Relaxed structures: Ibam Ba2ZnBi2(010) on Fm-3m BaS(100)

2 cells of Ba2ZnBi2(010) on 5 of BaS(100), with [10-1] along [01-3]; the film is strained by +0.7% and −2.2% in the plane and +0.7% along its normal. The learned potential PET-MAD placed the film on the substrate, for up to three pairs of terminations. DFT then relaxed up to 6 Å on each side of the interface, with the rest of the substrate held and the rest of the film rigid, and the same atoms of each slab alone.

The interface (62 Ba, 32 Bi, 30 S and 16 Zn atoms), relaxed in r2SCAN+rVV10:
140
Lattice="4.517 9.034 0 -9.034 4.517 0 0 0 60.48" pbc="T T F"
Ba -2.255 2.259 7.855
S -9.032 4.519 7.861
S -4.515 4.519 7.861
S 0.002 4.519 7.861
Ba -6.772 6.776 7.855
Ba -2.255 6.776 7.855
Ba 2.262 6.776 7.855
S -4.515 9.036 7.861
S 0.002 9.036 7.861
Ba -2.255 11.293 7.855
S -2.257 2.264 10.987
Ba -9.03 4.521 10.995
Ba -4.513 4.521 10.995
Ba 0.004 4.521 10.995
S -6.774 6.781 10.987
S -2.257 6.781 10.987
S 2.26 6.781 10.987
Ba -4.513 9.038 10.995
Ba 0.004 9.038 10.995
S -2.257 11.298 10.987
S 0 0 14.204
Ba -2.259 2.259 14.204
S -4.517 4.517 14.204
S 0 4.517 14.204
Ba -6.775 6.776 14.204
Ba -2.259 6.776 14.204
Ba 2.259 6.776 14.204
S -4.517 9.034 14.204
S 0 9.034 14.204
Ba -2.258 11.293 14.204
Ba 0 0 17.398
S -2.259 2.259 17.398
Ba -4.517 4.517 17.398
Ba 0 4.517 17.398
S -6.775 6.776 17.398
S -2.259 6.776 17.398
S 2.259 6.776 17.398
Ba -4.517 9.034 17.398
Ba 0 9.034 17.398
S -2.258 11.293 17.398
Ba -2.282 2.283 20.593
S -0.02 4.497 20.579
S -4.522 4.59 20.573
Ba 2.26 6.706 20.62
Ba -2.229 6.788 20.586
S -4.495 9.009 20.646
S 0.038 9.021 20.565
S 4.462 9.02 20.632
Ba -2.251 11.312 20.57
Ba -6.815 6.782 20.666
S -2.111 11.396 23.604
S -2.424 2.339 23.74
Ba -4.549 4.713 23.706
Ba 0.107 9.069 23.66
Ba -0.098 4.407 23.804
S 2.268 6.528 23.803
S -2.093 6.869 23.766
Ba 4.378 8.88 23.774
Ba -4.305 9.051 23.849
S -6.962 6.686 23.914
Ba -3.879 2.757 26.962
Ba -1.305 7.426 26.997
Ba -6.349 9.73 27.02
Ba -7.854 5.443 27.118
Bi -2.906 10.715 27.197
Bi -4.587 6.369 27.333
Bi 2.239 8.716 27.251
Bi -0.569 4.003 27.437
Zn -3.743 8.632 28.927
Zn -4.825 11.972 28.921
Zn -1.474 1.77 28.983
Zn -2.638 5.174 28.993
Bi -3.491 2.996 30.57
Bi -8.495 5.089 30.583
Bi -1.75 7.375 30.584
Bi -5.763 9.804 30.564
Ba -5.135 6.25 30.933
Ba 1.628 8.465 30.902
Ba -2.334 10.913 30.909
Ba -0.086 4.158 30.961
Ba -3.457 3.029 34.213
Ba -8.547 5.084 34.216
Ba -1.772 7.343 34.216
Ba -5.715 9.804 34.213
Bi -0.074 4.138 34.547
Bi -5.157 6.236 34.545
Bi 1.619 8.495 34.545
Bi -2.332 10.914 34.547
Zn -5.998 4.053 36.177
Zn 0.777 6.312 36.177
Zn -7.131 7.442 36.183
Zn -0.355 9.7 36.183
Bi -4.023 2.845 37.812
Bi -7.975 5.266 37.812
Bi -1.2 7.524 37.812
Bi -6.281 9.62 37.812
Ba -0.641 3.956 38.143
Ba -4.583 6.414 38.144
Ba 2.192 8.672 38.144
Ba -2.9 10.731 38.143
Ba -4.03 2.826 41.462
Ba -7.973 5.287 41.459
Ba -1.198 7.546 41.459
Ba -6.289 9.601 41.462
Bi -0.64 3.978 41.791
Bi -4.591 6.397 41.792
Bi 2.185 8.655 41.792
Bi -2.898 10.753 41.791
Zn -1.481 1.795 43.423
Zn -2.614 5.183 43.429
Zn -3.74 8.57 43.423
Zn -4.872 11.959 43.429
Bi -3.458 3.007 45.058
Bi -8.54 5.103 45.057
Bi -1.764 7.362 45.057
Bi -5.717 9.783 45.058
Ba -0.066 4.155 45.39
Ba -5.158 6.214 45.389
Ba 1.617 8.473 45.389
Ba -2.324 10.931 45.39
Ba -3.457 3.029 48.704
Ba -8.547 5.084 48.707
Ba -1.772 7.343 48.707
Ba -5.715 9.804 48.704
Bi -0.087 4.148 49.065
Bi -5.142 6.227 49.065
Bi 1.633 8.486 49.065
Bi -2.346 10.923 49.065
Zn -5.997 4.059 50.668
Zn 0.779 6.318 50.668
Zn -7.128 7.447 50.666
Zn -0.353 9.705 50.666
Bi -4.015 2.838 52.32
Bi -7.984 5.283 52.32
Bi -1.209 7.541 52.32
Bi -6.273 9.613 52.32
Ba -0.592 3.98 52.603
Ba -4.629 6.394 52.602
Ba 2.147 8.653 52.602
Ba -2.85 10.756 52.603

The strained slab of Ibam Ba2ZnBi2(010) alone (32 Ba, 32 Bi and 16 Zn atoms), relaxed in r2SCAN+rVV10:
80
Lattice="4.517 9.034 0 -9.034 4.517 0 0 0 40.32" pbc="T T F"
Ba -3.992 2.856 7.389
Ba -8.043 5.269 7.393
Ba -1.266 7.528 7.393
Ba -6.252 9.631 7.39
Bi -0.614 3.982 7.68
Bi -4.647 6.403 7.678
Bi 2.129 8.662 7.679
Bi -2.872 10.758 7.679
Zn -1.503 1.804 9.308
Zn -2.632 5.192 9.307
Zn -3.761 8.579 9.306
Zn -4.889 11.968 9.307
Bi -3.502 3.02 10.927
Bi -8.537 5.104 10.929
Bi -1.761 7.363 10.929
Bi -5.76 9.796 10.926
Ba -0.095 4.155 11.274
Ba -5.169 6.229 11.274
Ba 1.608 8.486 11.274
Ba -2.352 10.928 11.274
Ba -3.467 3.028 14.574
Ba -8.558 5.084 14.577
Ba -1.783 7.342 14.577
Ba -5.726 9.804 14.574
Bi -0.084 4.138 14.908
Bi -5.168 6.236 14.906
Bi 1.608 8.494 14.906
Bi -2.343 10.913 14.908
Zn -6.009 4.053 16.538
Zn 0.767 6.311 16.538
Zn -7.142 7.441 16.544
Zn -0.366 9.7 16.544
Bi -4.034 2.845 18.173
Bi -7.986 5.265 18.173
Bi -1.21 7.524 18.173
Bi -6.292 9.62 18.173
Ba -0.652 3.955 18.504
Ba -4.594 6.413 18.505
Ba 2.182 8.672 18.505
Ba -2.91 10.73 18.504
Ba -4.041 2.825 21.823
Ba -7.984 5.287 21.82
Ba -1.209 7.545 21.82
Ba -6.299 9.601 21.823
Bi -0.651 3.977 22.151
Bi -4.601 6.396 22.153
Bi 2.174 8.655 22.153
Bi -2.909 10.753 22.151
Zn -1.492 1.794 23.784
Zn -2.625 5.183 23.79
Zn -3.75 8.57 23.784
Zn -4.883 11.958 23.79
Bi -3.469 3.006 25.419
Bi -8.551 5.103 25.418
Bi -1.775 7.362 25.418
Bi -5.727 9.782 25.419
Ba -5.169 6.213 25.75
Ba 1.607 8.472 25.75
Ba -0.077 4.155 25.751
Ba -2.335 10.93 25.751
Ba -3.467 3.028 29.065
Ba -8.558 5.084 29.068
Ba -1.783 7.342 29.068
Ba -5.726 9.804 29.065
Bi -0.098 4.147 29.426
Bi -5.153 6.227 29.426
Bi 1.623 8.485 29.426
Bi -2.356 10.923 29.426
Zn -6.007 4.059 31.029
Zn 0.768 6.317 31.029
Zn -7.139 7.446 31.027
Zn -0.363 9.705 31.027
Bi -4.025 2.837 32.681
Bi -7.995 5.282 32.681
Bi -1.22 7.541 32.681
Bi -6.284 9.613 32.681
Ba -0.602 3.98 32.964
Ba -4.639 6.394 32.962
Ba 2.136 8.652 32.962
Ba -2.861 10.755 32.964
